Relaxed crystal structures

BaNi2HfO6 (Pm), relaxed in r2SCAN+U:
{"group": "Pm", "cell": {"a": 7.886, "b": 7.579, "c": 8.506, "beta": 90.86}, "sites": [["Ba", "1a", 0, 0, 0], ["Ba", "1a", 0.0125, 0, 0.4958], ["Ba", "1b", 0.4925, 0.5, 0.4847], ["Ba", "1b", 0.5125, 0.5, 0.9944], ["Ni", "2c", 0.2411, 0.2591, 0.7596], ["Ni", "2c", 0.2643, 0.2471, 0.1947], ["Ni", "2c", 0.7375, 0.245, 0.7414], ["Ni", "2c", 0.7694, 0.2595, 0.2681], ["Hf", "1a", 0.4883, 0, 0.801], ["Hf", "1a", 0.532, 0, 0.1551], ["Hf", "1b", 0.0256, 0.5, 0.3425], ["Hf", "1b", 0.9863, 0.5, 0.6938], ["O", "1a", 0.2519, 0, 0.7034], ["O", "1a", 0.287, 0, 0.2437], ["O", "1a", 0.7156, 0, 0.6741], ["O", "1a", 0.7516, 0, 0.2794], ["O", "1b", 0.2117, 0.5, 0.8281], ["O", "1b", 0.2514, 0.5, 0.2249], ["O", "1b", 0.7499, 0.5, 0.7883], ["O", "1b", 0.8001, 0.5, 0.2048], ["O", "2c", 0.0207, 0.2478, 0.2449], ["O", "2c", 0.168, 0.3541, 0.5415], ["O", "2c", 0.3158, 0.1841, 0.9703], ["O", "2c", 0.492, 0.2513, 0.705], ["O", "2c", 0.5189, 0.2522, 0.2476], ["O", "2c", 0.6616, 0.1442, 0.9689], ["O", "2c", 0.8296, 0.3503, 0.4963], ["O", "2c", 0.9812, 0.2468, 0.7845]]}

BaNi2HfO6 (C2), relaxed in r2SCAN+U:
{"group": "C2", "cell": {"a": 5.229, "b": 8.825, "c": 6.43, "beta": 102.34}, "sites": [["Hf", "2a", 0, 0, 0], ["Ni", "2a", 0, 0.3333, 0], ["Ni", "2a", 0, 0.6701, 0], ["Ba", "2b", 0, 0.5239, 0.5], ["O", "4c", 0.6978, 0.987, 0.164], ["O", "4c", 0.2001, 0.1799, 0.1689], ["O", "4c", 0.2437, 0.8359, 0.1716]]}

BaNi2HfO6 (P1), relaxed in r2SCAN+U:
{"group": "P1", "cell": {"a": 5.792, "b": 5.847, "c": 33.328, "alpha": 89.89, "beta": 85.21, "gamma": 60.38}, "sites": [["Ba", "1a", 0, 0, 0], ["Ba", "1a", 0.0051, 0.4904, 0.5219], ["Ba", "1a", 0.1402, 0.4297, 0.3034], ["Ba", "1a", 0.2782, 0.3633, 0.0857], ["Ba", "1a", 0.4268, 0.7859, 0.3771], ["Ba", "1a", 0.5662, 0.7182, 0.1569], ["Ba", "1a", 0.7149, 0.1408, 0.4491], ["Ba", "1a", 0.8536, 0.0738, 0.2296], ["Ni", "1a", 0.0026, 0.2645, 0.763], ["Ni", "1a", 0.0038, 0.7626, 0.7632], ["Ni", "1a", 0.0563, 0.4764, 0.9035], ["Ni", "1a", 0.2192, 0.8996, 0.6914], ["Ni", "1a", 0.2581, 0.6533, 0.8364], ["Ni", "1a", 0.4348, 0.0341, 0.6191], ["Ni", "1a", 0.4349, 0.5358, 0.6209], ["Ni", "1a", 0.5023, 0.2635, 0.7642], ["Ni", "1a", 0.5023, 0.764, 0.7634], ["Ni", "1a", 0.5527, 0.9791, 0.9024], ["Ni", "1a", 0.5602, 0.4778, 0.9033], ["Ni", "1a", 0.65, 0.1742, 0.5495], ["Ni", "1a", 0.7172, 0.9037, 0.6913], ["Ni", "1a", 0.7776, 0.6197, 0.8341], ["Ni", "1a", 0.9384, 0.0341, 0.6191], ["Ni", "1a", 0.9377, 0.5303, 0.6208], ["Hf", "1a", 0.0702, 0.4641, 0.4135], ["Hf", "1a", 0.2099, 0.3957, 0.1936], ["Hf", "1a", 0.3478, 0.327, 0.9799], ["Hf", "1a", 0.3564, 0.8204, 0.488], ["Hf", "1a", 0.4964, 0.7522, 0.2669], ["Hf", "1a", 0.6363, 0.6836, 0.0472], ["Hf", "1a", 0.7837, 0.1078, 0.3401], ["Hf", "1a", 0.923, 0.0405, 0.1193], ["O", "1a", 0.0017, 0.5166, 0.0131], ["O", "1a", 0.0605, 0.7469, 0.6525], ["O", "1a", 0.0642, 0.7146, 0.1563], ["O", "1a", 0.0745, 0.2084, 0.1573], ["O", "1a", 0.0978, 0.1836, 0.6487], ["O", "1a", 0.1349, 0.4734, 0.795], ["O", "1a", 0.1417, 0.9292, 0.3043], ["O", "1a", 0.1614, 0.9163, 0.7927], ["O", "1a", 0.2162, 0.1746, 0.9327], ["O", "1a", 0.2166, 0.136, 0.4503], ["O", "1a", 0.2176, 0.6418, 0.4506], ["O", "1a", 0.2228, 0.618, 0.9342], ["O", "1a", 0.2768, 0.8567, 0.0829], ["O", "1a", 0.2787, 0.876, 0.5916], ["O", "1a", 0.32, 0.3265, 0.5876], ["O", "1a", 0.3424, 0.6151, 0.7336], ["O", "1a", 0.3476, 0.5796, 0.2305], ["O", "1a", 0.353, 0.0775, 0.2312], ["O", "1a", 0.3744, 0.053, 0.7311], ["O", "1a", 0.3888, 0.3453, 0.8721], ["O", "1a", 0.4246, 0.2869, 0.3769], ["O", "1a", 0.4449, 0.7739, 0.8723], ["O", "1a", 0.4777, 0.0019, 0.0102], ["O", "1a", 0.5133, 0.4774, 0.0126], ["O", "1a", 0.5166, 0.4696, 0.5199], ["O", "1a", 0.5192, 0.0108, 0.5187], ["O", "1a", 0.5678, 0.7468, 0.6525], ["O", "1a", 0.5693, 0.2195, 0.1578], ["O", "1a", 0.5974, 0.1832, 0.6498], ["O", "1a", 0.6318, 0.4791, 0.7967], ["O", "1a", 0.6402, 0.4278, 0.3035], ["O", "1a", 0.643, 0.926, 0.304], ["O", "1a", 0.6693, 0.9027, 0.7941], ["O", "1a", 0.6731, 0.1678, 0.9321], ["O", "1a", 0.7099, 0.6424, 0.4506], ["O", "1a", 0.7216, 0.6233, 0.9325], ["O", "1a", 0.763, 0.8774, 0.0837], ["O", "1a", 0.7736, 0.8891, 0.5886], ["O", "1a", 0.7821, 0.3722, 0.0855], ["O", "1a", 0.7913, 0.3266, 0.5876], ["O", "1a", 0.8408, 0.6146, 0.7335], ["O", "1a", 0.8513, 0.5735, 0.2301], ["O", "1a", 0.8713, 0.0547, 0.7312], ["O", "1a", 0.887, 0.3503, 0.8707], ["O", "1a", 0.9026, 0.7664, 0.8701], ["O", "1a", 0.926, 0.2885, 0.377], ["O", "1a", 0.927, 0.7861, 0.3775], ["O", "1a", 0.9738, 0.0106, 0.5186]]}

BaNi2HfO6 (Cm), relaxed in r2SCAN+U:
{"group": "Cm", "cell": {"a": 10.186, "b": 5.782, "c": 33.268, "beta": 97.16}, "sites": [["O", "2a", 0, 0, 0], ["O", "2a", 0.4995, 0, -0.001], ["O", "4b", 0.2717, 0.2342, 0.0012], ["Ni", "2a", 0.1938, 0, 0.0301], ["Ni", "4b", 0.9427, 0.2486, 0.0289], ["O", "2a", 0.3937, 0, 0.0604], ["O", "2a", 0.899, 0, 0.0623], ["O", "4b", 0.6069, 0.2723, 0.0611], ["Ni", "2a", 0.0512, 0, 0.0989], ["Ni", "2a", 0.5661, 0, 0.0965], ["O", "2a", 0.7213, 0, 0.1404], ["O", "2a", 0.212, 0, 0.1384], ["O", "4b", 0.9991, 0.2508, 0.1372], ["Ni", "2a", 0.4108, 0, 0.1688], ["Ni", "2a", 0.9118, 0, 0.1703], ["Ni", "4b", 0.6608, 0.2497, 0.1698], ["O", "2a", 0.1034, 0, 0.1998], ["O", "2a", 0.6034, 0, 0.1995], ["O", "4b", 0.324, 0.2474, 0.202], ["Ni", "2a", 0.7677, 0, 0.2421], ["Ni", "2a", 0.2721, 0, 0.2424], ["O", "2a", 0.4344, 0, 0.2863], ["O", "2a", 0.9288, 0, 0.2844], ["O", "4b", 0.7128, 0.2469, 0.2806], ["Ni", "2a", 0.1198, 0, 0.3093], ["Ni", "2a", 0.623, 0, 0.3158], ["Ni", "4b", 0.3729, 0.2536, 0.3156], ["O", "2a", 0.8073, 0, 0.3437], ["O", "2a", 0.3037, 0, 0.3426], ["O", "4b", 0.041, 0.2389, 0.346], ["Ni", "2a", 0.0994, 0, 0.3866], ["Ba", "2a", 0.4454, 0, 0.4137], ["O", "2a", 0.9344, 0, 0.4115], ["O", "4b", 0.1834, 0.2311, 0.4195], ["Hf", "2a", 0.7821, 0, 0.4505], ["Ba", "2a", 0.1383, 0, 0.4895], ["O", "2a", 0.6444, 0, 0.4906], ["O", "4b", 0.3938, 0.2552, 0.486], ["Hf", "2a", 0.485, 0, 0.5246], ["Ba", "2a", 0.834, 0, 0.5619], ["O", "2a", 0.3279, 0, 0.5589], ["O", "4b", 0.0795, 0.251, 0.5623], ["Hf", "2a", 0.1817, 0, 0.5987], ["Ba", "2a", 0.5313, 0, 0.6356], ["O", "2a", 0.0342, 0, 0.6362], ["O", "4b", 0.7839, 0.2497, 0.6341], ["Hf", "2a", 0.8798, 0, 0.6723], ["Ba", "2a", 0.2284, 0, 0.7096], ["O", "2a", 0.7255, 0, 0.7077], ["O", "4b", 0.4766, 0.2495, 0.7089], ["Hf", "2a", 0.5764, 0, 0.7459], ["Ba", "2a", 0.9258, 0, 0.7836], ["O", "2a", 0.4254, 0, 0.7825], ["O", "4b", 0.1761, 0.2494, 0.7821], ["Hf", "2a", 0.2741, 0, 0.82], ["Ba", "2a", 0.6217, 0, 0.8556], ["O", "2a", 0.1214, 0, 0.8561], ["O", "4b", 0.8735, 0.2489, 0.8561], ["Hf", "2a", 0.9709, 0, 0.8946], ["Ba", "2a", 0.3188, 0, 0.9294], ["O", "2a", 0.8091, 0, 0.9267], ["O", "4b", 0.5712, 0.2423, 0.9284], ["Hf", "2a", 0.6679, 0, 0.9641]]}

BaNi2HfO6 (Cm), relaxed in r2SCAN+U:
{"group": "Cm", "cell": {"a": 10.116, "b": 5.848, "c": 32.765, "beta": 95.32}, "sites": [["O", "2a", 0.008, 0, 0], ["O", "2a", 0.4868, 0, -0.0035], ["O", "4b", 0.2434, 0.2321, -0.003], ["Ni", "2a", 0.1744, 0, 0.0277], ["Ni", "4b", 0.9266, 0.252, 0.0267], ["O", "2a", 0.3416, 0, 0.0591], ["O", "2a", 0.8797, 0, 0.0655], ["O", "4b", 0.1097, 0.2105, 0.0648], ["Ni", "2a", 0.0388, 0, 0.0993], ["Ni", "4b", 0.2876, 0.2499, 0.0993], ["O", "2a", 0.1994, 0, 0.1318], ["O", "2a", 0.7351, 0, 0.1378], ["O", "4b", 0.9656, 0.2105, 0.1348], ["Ni", "2a", 0.8956, 0, 0.1707], ["Ni", "4b", 0.6452, 0.2496, 0.171], ["O", "2a", 0.0561, 0, 0.2033], ["O", "2a", 0.5913, 0, 0.2098], ["O", "4b", 0.8252, 0.2103, 0.2062], ["Ni", "2a", 0.7533, 0, 0.242], ["Ni", "4b", 1.0038, 0.2501, 0.2428], ["O", "2a", 0.9121, 0, 0.2751], ["O", "2a", 0.4494, 0, 0.2834], ["O", "4b", 0.6844, 0.2107, 0.277], ["Ni", "2a", 0.6178, 0, 0.3143], ["Ni", "4b", 0.3607, 0.2501, 0.3147], ["O", "2a", 0.7829, 0, 0.3429], ["O", "2a", 0.2909, 0, 0.3442], ["O", "4b", 0.5449, 0.2465, 0.3431], ["Ni", "2a", 0.1387, 0, 0.3744], ["Ba", "2a", 0.4845, 0, 0.4079], ["O", "2a", 0.9952, 0, 0.4085], ["O", "4b", 0.2266, 0.2325, 0.4079], ["Hf", "2a", 0.8295, 0, 0.4399], ["Ba", "2a", 0.1717, 0, 0.4794], ["O", "2a", 0.6734, 0, 0.4785], ["O", "4b", 0.419, 0.2531, 0.4791], ["Hf", "2a", 0.5164, 0, 0.5162], ["Ba", "2a", 0.8604, 0, 0.5529], ["O", "2a", 0.362, 0, 0.5535], ["O", "4b", 0.1109, 0.2503, 0.5529], ["Hf", "2a", 0.2054, 0, 0.5908], ["Ba", "2a", 0.5496, 0, 0.6281], ["O", "2a", 0.0488, 0, 0.6272], ["O", "4b", 0.799, 0.2497, 0.6275], ["Hf", "2a", 0.894, 0, 0.6651], ["Ba", "2a", 0.2387, 0, 0.7028], ["O", "2a", 0.7383, 0, 0.7019], ["O", "4b", 0.4887, 0.2494, 0.7017], ["Hf", "2a", 0.5831, 0, 0.7395], ["Ba", "2a", 0.9278, 0, 0.7775], ["O", "2a", 0.4272, 0, 0.7764], ["O", "4b", 0.1776, 0.249, 0.7762], ["Hf", "2a", 0.2723, 0, 0.8144], ["Ba", "2a", 0.6165, 0, 0.8506], ["O", "2a", 0.115, 0, 0.8506], ["O", "4b", 0.8659, 0.2475, 0.8507], ["Hf", "2a", 0.962, 0, 0.8897], ["Ba", "2a", 0.3057, 0, 0.9261], ["O", "2a", 0.8021, 0, 0.9244], ["O", "4b", 0.5574, 0.2389, 0.9228], ["Hf", "2a", 0.6513, 0, 0.9607]]}

BaNi2HfO6 (P1), relaxed in r2SCAN+U:
{"group": "P1", "cell": {"a": 5.844, "b": 5.863, "c": 32.745, "alpha": 89.62, "beta": 94.51, "gamma": 59.78}, "sites": [["O", "1a", 0.016, 0.014, 0], ["O", "1a", 0.9819, 0.4996, 0.9976], ["O", "1a", 0.4948, 0.9881, 0.9973], ["O", "1a", 0.511, 0.5199, 0.9999], ["Ni", "1a", 0.3519, 0.8345, 0.0285], ["Ni", "1a", 0.858, 0.3333, 0.0289], ["Ni", "1a", 0.8598, 0.8261, 0.0265], ["O", "1a", 0.6799, 0.6668, 0.0612], ["O", "1a", 0.7507, 0.149, 0.0666], ["O", "1a", 0.2015, 0.1234, 0.0631], ["O", "1a", 0.2106, 0.6985, 0.0654], ["Ni", "1a", 0.0695, 0.9807, 0.0999], ["Ni", "1a", 0.5725, 0.9786, 0.0995], ["Ni", "1a", 0.5684, 0.48, 0.1004], ["O", "1a", 0.393, 0.8197, 0.1322], ["O", "1a", 0.4645, 0.2789, 0.1389], ["O", "1a", 0.9276, 0.2595, 0.136], ["O", "1a", 0.9284, 0.8404, 0.1354], ["Ni", "1a", 0.7874, 0.1172, 0.1716], ["Ni", "1a", 0.2874, 0.618, 0.1717], ["Ni", "1a", 0.2867, 0.1183, 0.1717], ["O", "1a", 0.1095, 0.956, 0.2043], ["O", "1a", 0.1789, 0.4202, 0.2106], ["O", "1a", 0.6476, 0.3945, 0.2075], ["O", "1a", 0.6476, 0.9747, 0.2069], ["Ni", "1a", 0.5032, 0.2546, 0.2429], ["Ni", "1a", 0.0015, 0.2578, 0.2437], ["Ni", "1a", 0.007, 0.7551, 0.2436], ["O", "1a", 0.8213, 0.0908, 0.2763], ["O", "1a", 0.8963, 0.5649, 0.2837], ["O", "1a", 0.3696, 0.5306, 0.2782], ["O", "1a", 0.3616, 0.1142, 0.2776], ["Ni", "1a", 0.232, 0.388, 0.3151], ["Ni", "1a", 0.7184, 0.8938, 0.315], ["Ni", "1a", 0.7185, 0.3938, 0.3162], ["O", "1a", 0.5616, 0.2071, 0.3441], ["O", "1a", 0.5843, 0.7193, 0.3448], ["O", "1a", 0.0895, 0.7109, 0.3434], ["O", "1a", 0.0838, 0.2238, 0.3442], ["Ni", "1a", 0.2788, 0.8791, 0.3752], ["Ba", "1a", 0.9727, 0.5399, 0.4089], ["O", "1a", 0.996, 0.0257, 0.4102], ["O", "1a", 0.4589, 0.0359, 0.4064], ["O", "1a", 0.4611, 0.5655, 0.4107], ["Hf", "1a", 0.6661, 0.2004, 0.4417], ["Ba", "1a", 0.3492, 0.8485, 0.4811], ["O", "1a", 0.3513, 0.3412, 0.4797], ["O", "1a", 0.8385, 0.8518, 0.4798], ["O", "1a", 0.8462, 0.3435, 0.4817], ["Hf", "1a", 0.0396, 0.5032, 0.5177], ["Ba", "1a", 0.7279, 0.1568, 0.5545], ["O", "1a", 0.732, 0.6563, 0.5553], ["O", "1a", 0.2296, 0.1595, 0.5551], ["O", "1a", 0.2292, 0.6596, 0.5535], ["Hf", "1a", 0.4183, 0.8112, 0.5923], ["Ba", "1a", 0.107, 0.4642, 0.6296], ["O", "1a", 0.1048, 0.9645, 0.6287], ["O", "1a", 0.6044, 0.4644, 0.6291], ["O", "1a", 0.6058, 0.9642, 0.6294], ["Hf", "1a", 0.7963, 0.1178, 0.6666], ["Ba", "1a", 0.4861, 0.7718, 0.7043], ["O", "1a", 0.4861, 0.27, 0.7037], ["O", "1a", 0.9865, 0.7701, 0.7031], ["O", "1a", 0.9864, 0.2711, 0.7037], ["Hf", "1a", 0.1754, 0.4264, 0.7411], ["Ba", "1a", 0.865, 0.0795, 0.7789], ["O", "1a", 0.8635, 0.5836, 0.778], ["O", "1a", 0.3643, 0.0823, 0.7789], ["O", "1a", 0.3646, 0.5836, 0.7772], ["Hf", "1a", 0.5542, 0.7327, 0.816], ["Ba", "1a", 0.2434, 0.3878, 0.8517], ["O", "1a", 0.2409, 0.8805, 0.8526], ["O", "1a", 0.742, 0.3807, 0.8513], ["O", "1a", 0.7447, 0.8831, 0.8539], ["Hf", "1a", 0.9334, 0.0425, 0.8912], ["Ba", "1a", 0.6215, 0.6946, 0.9272], ["O", "1a", 0.6124, 0.209, 0.9259], ["O", "1a", 0.1244, 0.6961, 0.9282], ["O", "1a", 0.1282, 0.2127, 0.9219], ["Hf", "1a", 0.3096, 0.344, 0.9619]]}

BaNi2HfO6 (Pmm2), relaxed in r2SCAN+U:
{"group": "Pmm2", "cell": {"a": 28.426, "b": 5.782, "c": 5.911}, "sites": [["Hf", "1a", 0, 0, 0], ["Hf", "1b", 0, 0.5, 0.5015], ["O", "2g", 0, 0.25, 0.2505], ["O", "2g", 0, 0.2499, 0.7509], ["Ba", "2e", 0.0741, 0, 0.5002], ["Ba", "2f", 0.0739, 0.5, 0.0016], ["O", "2e", 0.074, 0, -0.0027], ["O", "2f", 0.0738, 0.5, 0.5038], ["Hf", "2e", 0.1473, 0, 0], ["Hf", "2f", 0.1471, 0.5, 0.5025], ["O", "4i", 0.146, 0.2504, 0.2511], ["O", "4i", 0.1477, 0.2502, 0.7501], ["Ba", "2e", 0.2225, 0, 0.4921], ["Ba", "2f", 0.2209, 0.5, 0.0201], ["O", "2e", 0.2204, 0, 0.0129], ["O", "2f", 0.2228, 0.5, 0.4846], ["Ni", "2e", 0.285, 0, -0.0141], ["Hf", "2f", 0.292, 0.5, 0.5698], ["O", "4i", 0.2902, 0.2333, 0.2097], ["O", "4i", 0.2825, 0.2329, 0.7594], ["Ni", "4i", 0.3551, 0.2484, 0.195], ["O", "2e", 0.3522, 0, -0.0073], ["O", "2e", 0.3595, 0, 0.4004], ["O", "2f", 0.3564, 0.5, -0.0138], ["O", "2f", 0.3572, 0.5, 0.4023], ["Ni", "2e", 0.4281, 0, -0.0635], ["Ni", "2e", 0.4285, 0, 0.4352], ["Ni", "2f", 0.4268, 0.5, -0.0614], ["Ni", "2f", 0.4293, 0.5, 0.4356], ["O", "4i", 0.421, 0.2488, 0.184], ["O", "4i", 0.4345, 0.2498, 0.6885], ["Ni", "2h", 0.5, 0.2502, 0.69], ["O", "1c", 0.5, 0, 0.8962], ["O", "1c", 0.5, 0, 0.4836], ["O", "1d", 0.5, 0.5, 0.8954], ["O", "1d", 0.5, 0.5, 0.4832]]}

BaHfO2(O2) (P42/mmc), relaxed in r2SCAN+U:
{"group": "P4_2/mmc", "cell": {"a": 4.314, "c": 8.456}, "sites": [["Ba", "2b", 0.5, 0.5, 0], ["Hf", "2e", 0, 0, 0.25], ["O", "4j", 0.1676, 0, 0], ["O", "4i", 0, 0.5, 0.2178]]}

BaNi2HfO6 (Immm), relaxed in r2SCAN+U:
{"group": "Immm", "cell": {"a": 4.155, "b": 14.17, "c": 8.762}, "sites": [["Ba", "4j", 0.5, 0, 0.2992], ["Hf", "4g", 0, 0.1804, 0], ["Ni", "8l", 0, 0.1952, 0.3363], ["O", "8l", 0, 0.0985, 0.1846], ["O", "4h", 0, 0.1086, 0.5], ["O", "4h", 0, 0.291, 0.5], ["O", "8l", 0, 0.2867, 0.1745]]}

BaNi2HfO6 (C2/m), relaxed in r2SCAN+U:
{"group": "C2/m", "cell": {"a": 20.356, "b": 4.186, "c": 5.688, "beta": 97.95}, "sites": [["O", "2a", 0, 0, 0], ["O", "2c", 0, 0, 0.5], ["Hf", "4i", 0.0707, 0, 0.2852], ["O", "4i", 0.5655, 0, 0.2823], ["Ba", "4i", 0.5801, 0, 0.7899], ["O", "4i", 0.1488, 0, 0.0743], ["O", "4i", 0.148, 0, 0.575], ["Ni", "4i", 0.2131, 0, 0.3569], ["Ni", "4i", 0.2124, 0, 0.8563], ["O", "4i", 0.7266, 0, 0.3619], ["O", "4i", 0.7242, 0, 0.8634]]}

BaNi2HfO6 (Pmma), relaxed in r2SCAN+U:
{"group": "Pmma", "cell": {"a": 5.792, "b": 4.091, "c": 40.963}, "sites": [["O", "2a", 0, 0, 0], ["Hf", "2e", 0.25, 0, 0.0365], ["O", "2f", 0.25, 0.5, 0.0365], ["Ba", "2f", 0.25, 0.5, 0.9635], ["O", "4i", 0.0003, 0, 0.0731], ["Hf", "2e", 0.25, 0, 0.8905], ["O", "2f", 0.25, 0.5, 0.8907], ["Ba", "2f", 0.25, 0.5, 0.1097], ["O", "4i", -0.001, 0, 0.1462], ["Hf", "2e", 0.25, 0, 0.1826], ["O", "2f", 0.25, 0.5, 0.1819], ["Ba", "2f", 0.25, 0.5, 0.8177], ["O", "4i", 0.0039, 0, 0.2195], ["Hf", "2e", 0.25, 0, 0.7463], ["O", "2f", 0.25, 0.5, 0.7491], ["Ba", "2f", 0.25, 0.5, 0.2591], ["O", "4i", -0.0023, 0, 0.2924], ["Ni", "2e", 0.25, 0, 0.3236], ["Ni", "2e", 0.25, 0, 0.676], ["O", "2f", 0.25, 0.5, 0.3293], ["O", "2f", 0.25, 0.5, 0.6689], ["O", "4i", 0.0006, 0, 0.3538], ["Ni", "4j", 0.0005, 0.5, 0.362], ["O", "2f", 0.25, 0.5, 0.3955], ["O", "2f", 0.25, 0.5, 0.6037], ["Ni", "4j", 0.0003, 0.5, 0.4283], ["O", "4i", 0.0002, 0, 0.4362], ["O", "2f", 0.25, 0.5, 0.4589], ["O", "2f", 0.25, 0.5, 0.5409], ["Ni", "2e", 0.25, 0, 0.4669], ["Ni", "2e", 0.25, 0, 0.5331], ["O", "2c", 0, 0, 0.5]]}

BaNi2HfO6 (Pmm2), relaxed in r2SCAN+U:
{"group": "Pmm2", "cell": {"a": 20.202, "b": 4.179, "c": 5.683}, "sites": [["Hf", "1b", 0, 0.5, 0], ["O", "1a", 0, 0, -0.0012], ["Ba", "1a", 0, 0, 0.4999], ["O", "2f", 0.0738, 0.5, 0.2532], ["O", "2f", 0.0747, 0.5, 0.7485], ["Ni", "2f", 0.1391, 0.5, 0.0013], ["Ni", "2f", 0.1382, 0.5, 0.5009], ["O", "2e", 0.1526, 0, -0.0004], ["O", "2e", 0.15, 0, 0.5021], ["O", "2f", 0.1991, 0.5, 0.2528], ["O", "2f", 0.2016, 0.5, 0.7499], ["Ni", "2e", 0.2127, 0, 0.2511], ["Ni", "2e", 0.2133, 0, 0.751], ["O", "2e", 0.2777, 0, 0.0007], ["O", "2e", 0.2769, 0, 0.5018], ["Hf", "2e", 0.3551, 0, 0.2522], ["O", "2f", 0.3596, 0.5, 0.2526], ["Ba", "2f", 0.3451, 0.5, 0.752], ["O", "2e", 0.4257, 0, 0.0008], ["O", "2e", 0.4254, 0, 0.5052], ["Hf", "1c", 0.5, 0, 0.7525], ["O", "1d", 0.5, 0.5, 0.7523], ["Ba", "1d", 0.5, 0.5, 0.2525]]}

BaNi2HfO6 (Pmna), relaxed in r2SCAN+U:
{"group": "Pmna", "cell": {"a": 8.218, "b": 20.372, "c": 5.859}, "sites": [["O", "4e", 0.2542, 0, 0], ["Hf", "4g", 0.25, 0.0733, 0.25], ["O", "4h", 0, 0.0727, 0.2407], ["Ba", "4h", 0, 0.0725, 0.75], ["O", "8i", 0.2557, 0.1461, 0.0009], ["Hf", "4g", 0.25, 0.7833, 0.25], ["O", "4h", 0, 0.2114, 0.7634], ["Ba", "4h", 0, 0.2247, 0.2485], ["O", "8i", 0.2597, 0.2912, 1.0022], ["Ni", "4g", 0.25, 0.3557, 0.25], ["Ni", "4g", 0.25, 0.6424, 0.25], ["O", "4h", 0, 0.3649, 0.2193], ["O", "4h", 0, 0.3672, 0.7851], ["Ni", "4h", 0, 0.4307, 0.0032], ["O", "8i", 0.2267, 0.4298, 0.0059], ["Ni", "4g", 0.25, 0.5005, 0.25], ["O", "4h", 0, 0.5006, 0.2123]]}

BaNi2HfO6 (C2/m), relaxed in r2SCAN+U:
{"group": "C2/m", "cell": {"a": 27.066, "b": 4.185, "c": 9.359, "beta": 97.75}, "sites": [["Ba", "4i", 0.139, 0, 0.1798], ["Ba", "4i", 0.2163, 0, 0.6731], ["Ni", "4i", 0.0169, 0, 0.8553], ["Ni", "4i", 0.0543, 0, 0.56], ["Ni", "4i", 0.4482, 0, 0.9242], ["Ni", "4i", 0.4827, 0, 0.6447], ["Hf", "4i", 0.3717, 0, 0.5277], ["Hf", "4i", 0.4022, 0, 0.1969], ["O", "4i", 0.0109, 0, 0.3601], ["O", "4i", 0.0458, 0, 0.0621], ["O", "4i", 0.0849, 0, 0.7785], ["O", "4i", 0.1246, 0, 0.4892], ["O", "4i", 0.2133, 0, 0.9845], ["O", "4i", 0.2406, 0, 0.1054], ["O", "4i", 0.3048, 0, 0.5882], ["O", "4i", 0.3425, 0, 0.3025], ["O", "4i", 0.3784, 0, 0.9928], ["O", "4i", 0.4149, 0, 0.7189], ["O", "4i", 0.4445, 0, 0.43], ["O", "4i", 0.4798, 0, 0.1463]]}
